Relaxed structures: NaCdIrH6

In NaCdIrH6, every Na atom was replaced by Li, K, Rb or Ag. Each began in the structure of NaCdIrH6, and the atoms and the lattice relaxed within its symmetry.

NaCdIrH6 (F-43m), relaxed in N12 (VASP):
{"group": "F-43m", "cell": {"a": 6.897}, "sites": [["Cd", "4b", 0, 0, 0.5], ["H", "24g", 0.01, 0.25, 0.25], ["Ir", "4c", 0.25, 0.25, 0.25], ["Na", "4a", 0, 0, 0]]}

NaCdIrH6 (F-43m), relaxed in BLYP+D3(BJ)+SOC (our DFT code):
{"group": "F-43m", "cell": {"a": 6.862}, "sites": [["Cd", "4b", 0, 0, 0.5], ["H", "24g", 0.0069, 0.25, 0.25], ["Ir", "4c", 0.25, 0.25, 0.25], ["Na", "4a", 0, 0, 0]]}

NaCdIrH6 (F-43m), relaxed in revTPSS (VASP):
{"group": "F-43m", "cell": {"a": 6.921}, "sites": [["Cd", "4b", 0, 0, 0.5], ["H", "24g", 0.0067, 0.25, 0.25], ["Ir", "4c", 0.25, 0.25, 0.25], ["Na", "4a", 0, 0, 0]]}

NaCdIrH6 (F-43m), relaxed in vdW-DF2 (SIESTA):
{"group": "F-43m", "cell": {"a": 7.17}, "sites": [["Cd", "4b", 0, 0, 0.5], ["H", "24g", 0.0138, 0.25, 0.25], ["Ir", "4c", 0.25, 0.25, 0.25], ["Na", "4a", 0, 0, 0]]}

LiCdIrH6 (F-43m), relaxed in PBEsol (VASP):
{"group": "F-43m", "cell": {"a": 6.73}, "sites": [["Cd", "4b", 0, 0, 0.5], ["H", "24g", 0.0024, 0.25, 0.25], ["Ir", "4c", 0.25, 0.25, 0.25], ["Li", "4a", 0, 0, 0]]}

LiCdIrH6 (F-43m), relaxed in r2SCAN (our DFT code):
{"group": "F-43m", "cell": {"a": 6.787}, "sites": [["Cd", "4b", 0, 0, 0.5], ["H", "24g", 0.0061, 0.25, 0.25], ["Ir", "4c", 0.25, 0.25, 0.25], ["Li", "4a", 0, 0, 0]]}

LiCdIrH6 (F-43m), relaxed in N12 (VASP):
{"group": "F-43m", "cell": {"a": 6.714}, "sites": [["Cd", "4b", 0, 0, 0.5], ["H", "24g", 0.004, 0.25, 0.25], ["Ir", "4c", 0.25, 0.25, 0.25], ["Li", "4a", 0, 0, 0]]}

LiCdIrH6 (F-43m), relaxed in BLYP+D3(BJ)+SOC (our DFT code):
{"group": "F-43m", "cell": {"a": 6.7}, "sites": [["Cd", "4b", 0, 0, 0.5], ["H", "24g", 0.0017, 0.25, 0.25], ["Ir", "4c", 0.25, 0.25, 0.25], ["Li", "4a", 0, 0, 0]]}

LiCdIrH6 (F-43m), relaxed in revTPSS (VASP):
{"group": "F-43m", "cell": {"a": 6.753}, "sites": [["Cd", "4b", 0, 0, 0.5], ["H", "24g", 0.0013, 0.25, 0.25], ["Ir", "4c", 0.25, 0.25, 0.25], ["Li", "4a", 0, 0, 0]]}

KCdIrH6 (F-43m), unstable to distortion according to a learned potential, relaxed in PBEsol (VASP):
{"group": "F-43m", "cell": {"a": 7.214}, "sites": [["Cd", "4b", 0, 0, 0.5], ["H", "24g", 0.0177, 0.25, 0.25], ["Ir", "4c", 0.25, 0.25, 0.25], ["K", "4a", 0, 0, 0]]}

KCdIrH6 (F-43m), unstable to distortion according to a learned potential, relaxed in r2SCAN (our DFT code):
{"group": "F-43m", "cell": {"a": 7.282}, "sites": [["Cd", "4b", 0, 0, 0.5], ["H", "24g", 0.021, 0.25, 0.25], ["Ir", "4c", 0.25, 0.25, 0.25], ["K", "4a", 0, 0, 0]]}

KCdIrH6 (F-43m), unstable to distortion according to a learned potential, relaxed in N12 (VASP):
{"group": "F-43m", "cell": {"a": 7.228}, "sites": [["Cd", "4b", 0, 0, 0.5], ["H", "24g", 0.0203, 0.25, 0.25], ["Ir", "4c", 0.25, 0.25, 0.25], ["K", "4a", 0, 0, 0]]}

KCdIrH6 (F-43m), unstable to distortion according to a learned potential, relaxed in BLYP+D3(BJ)+SOC (our DFT code):
{"group": "F-43m", "cell": {"a": 7.211}, "sites": [["Cd", "4b", 0, 0, 0.5], ["H", "24g", 0.0173, 0.25, 0.25], ["Ir", "4c", 0.25, 0.25, 0.25], ["K", "4a", 0, 0, 0]]}

KCdIrH6 (F-43m), unstable to distortion according to a learned potential, relaxed in revTPSS (VASP):
{"group": "F-43m", "cell": {"a": 7.239}, "sites": [["Cd", "4b", 0, 0, 0.5], ["H", "24g", 0.0162, 0.25, 0.25], ["Ir", "4c", 0.25, 0.25, 0.25], ["K", "4a", 0, 0, 0]]}

RbCdIrH6 (F-43m), unstable to distortion according to a learned potential, relaxed in PBEsol (VASP):
{"group": "F-43m", "cell": {"a": 7.429}, "sites": [["Cd", "4b", 0, 0, 0.5], ["H", "24g", 0.0241, 0.25, 0.25], ["Ir", "4c", 0.25, 0.25, 0.25], ["Rb", "4a", 0, 0, 0]]}

RbCdIrH6 (F-43m), unstable to distortion according to a learned potential, relaxed in r2SCAN (our DFT code):
{"group": "F-43m", "cell": {"a": 7.511}, "sites": [["Cd", "4b", 0, 0, 0.5], ["H", "24g", 0.0276, 0.25, 0.25], ["Ir", "4c", 0.25, 0.25, 0.25], ["Rb", "4a", 0, 0, 0]]}

RbCdIrH6 (F-43m), unstable to distortion according to a learned potential, relaxed in N12 (VASP):
{"group": "F-43m", "cell": {"a": 7.454}, "sites": [["Cd", "4b", 0, 0, 0.5], ["H", "24g", 0.027, 0.25, 0.25], ["Ir", "4c", 0.25, 0.25, 0.25], ["Rb", "4a", 0, 0, 0]]}

RbCdIrH6 (F-43m), unstable to distortion according to a learned potential, relaxed in BLYP+D3(BJ)+SOC (our DFT code):
{"group": "F-43m", "cell": {"a": 7.464}, "sites": [["Cd", "4b", 0, 0, 0.5], ["H", "24g", 0.0248, 0.25, 0.25], ["Ir", "4c", 0.25, 0.25, 0.25], ["Rb", "4a", 0, 0, 0]]}

RbCdIrH6 (F-43m), unstable to distortion according to a learned potential, relaxed in revTPSS (VASP):
{"group": "F-43m", "cell": {"a": 7.458}, "sites": [["Cd", "4b", 0, 0, 0.5], ["H", "24g", 0.0228, 0.25, 0.25], ["Ir", "4c", 0.25, 0.25, 0.25], ["Rb", "4a", 0, 0, 0]]}

AgCdIrH6 (F-43m), unstable to distortion according to a learned potential, relaxed in PBEsol (VASP):
{"group": "F-43m", "cell": {"a": 6.854}, "sites": [["Ag", "4a", 0, 0, 0], ["Cd", "4b", 0, 0, 0.5], ["H", "24g", 0.0058, 0.25, 0.25], ["Ir", "4c", 0.25, 0.25, 0.25]]}

AgCdIrH6 (F-43m), unstable to distortion according to a learned potential, relaxed in r2SCAN (our DFT code):
{"group": "F-43m", "cell": {"a": 6.935}, "sites": [["Ag", "4a", 0, 0, 0], ["Cd", "4b", 0, 0, 0.5], ["H", "24g", 0.0103, 0.25, 0.25], ["Ir", "4c", 0.25, 0.25, 0.25]]}

AgCdIrH6 (F-43m), unstable to distortion according to a learned potential, relaxed in N12 (VASP):
{"group": "F-43m", "cell": {"a": 6.836}, "sites": [["Ag", "4a", 0, 0, 0], ["Cd", "4b", 0, 0, 0.5], ["H", "24g", 0.007, 0.25, 0.25], ["Ir", "4c", 0.25, 0.25, 0.25]]}

AgCdIrH6 (F-43m), unstable to distortion according to a learned potential, relaxed in BLYP+D3(BJ)+SOC (our DFT code):
{"group": "F-43m", "cell": {"a": 6.894}, "sites": [["Ag", "4a", 0, 0, 0], ["Cd", "4b", 0, 0, 0.5], ["H", "24g", 0.0075, 0.25, 0.25], ["Ir", "4c", 0.25, 0.25, 0.25]]}

AgCdIrH6 (F-43m), unstable to distortion according to a learned potential, relaxed in revTPSS (VASP):
{"group": "F-43m", "cell": {"a": 6.871}, "sites": [["Ag", "4a", 0, 0, 0], ["Cd", "4b", 0, 0, 0.5], ["H", "24g", 0.0043, 0.25, 0.25], ["Ir", "4c", 0.25, 0.25, 0.25]]}

AgCdIrH6 (F-43m), unstable to distortion according to a learned potential, relaxed in vdW-DF2 (SIESTA):
{"group": "F-43m", "cell": {"a": 7.197}, "sites": [["Ag", "4a", 0, 0, 0], ["Cd", "4b", 0, 0, 0.5], ["H", "24g", 0.0145, 0.25, 0.25], ["Ir", "4c", 0.25, 0.25, 0.25]]}

AgCdIrH6 (F-43m), held on the lattice of NaCdIrH6, relaxed in HSE06 (our DFT code):
{"group": "F-43m", "cell": {"a": 6.957}, "sites": [["Ag", "4a", 0, 0, 0], ["Cd", "4b", 0, 0, 0.5], ["H", "24g", 0.0111, 0.25, 0.25], ["Ir", "4c", 0.25, 0.25, 0.25]]}

AgCdIrH6 (F-43m), held on the lattice of NaCdIrH6, relaxed in PBEsol (VASP):
{"group": "F-43m", "cell": {"a": 6.904}, "sites": [["Ag", "4a", 0, 0, 0], ["Cd", "4b", 0, 0, 0.5], ["H", "24g", 0.0073, 0.25, 0.25], ["Ir", "4c", 0.25, 0.25, 0.25]]}

AgCdIrH6 (F-43m), held on the lattice of NaCdIrH6, relaxed in r2SCAN (our DFT code):
{"group": "F-43m", "cell": {"a": 6.949}, "sites": [["Ag", "4a", 0, 0, 0], ["Cd", "4b", 0, 0, 0.5], ["H", "24g", 0.0107, 0.25, 0.25], ["Ir", "4c", 0.25, 0.25, 0.25]]}

AgCdIrH6 (F-43m), held on the lattice of NaCdIrH6, relaxed in N12 (VASP):
{"group": "F-43m", "cell": {"a": 6.897}, "sites": [["Ag", "4a", 0, 0, 0], ["Cd", "4b", 0, 0, 0.5], ["H", "24g", 0.0089, 0.25, 0.25], ["Ir", "4c", 0.25, 0.25, 0.25]]}

AgCdIrH6 (F-43m), held on the lattice of NaCdIrH6, relaxed in BLYP+D3(BJ)+SOC (our DFT code):
{"group": "F-43m", "cell": {"a": 6.862}, "sites": [["Ag", "4a", 0, 0, 0], ["Cd", "4b", 0, 0, 0.5], ["H", "24g", 0.0066, 0.25, 0.25], ["Ir", "4c", 0.25, 0.25, 0.25]]}

AgCdIrH6 (F-43m), held on the lattice of NaCdIrH6, relaxed in revTPSS (VASP):
{"group": "F-43m", "cell": {"a": 6.921}, "sites": [["Ag", "4a", 0, 0, 0], ["Cd", "4b", 0, 0, 0.5], ["H", "24g", 0.0059, 0.25, 0.25], ["Ir", "4c", 0.25, 0.25, 0.25]]}
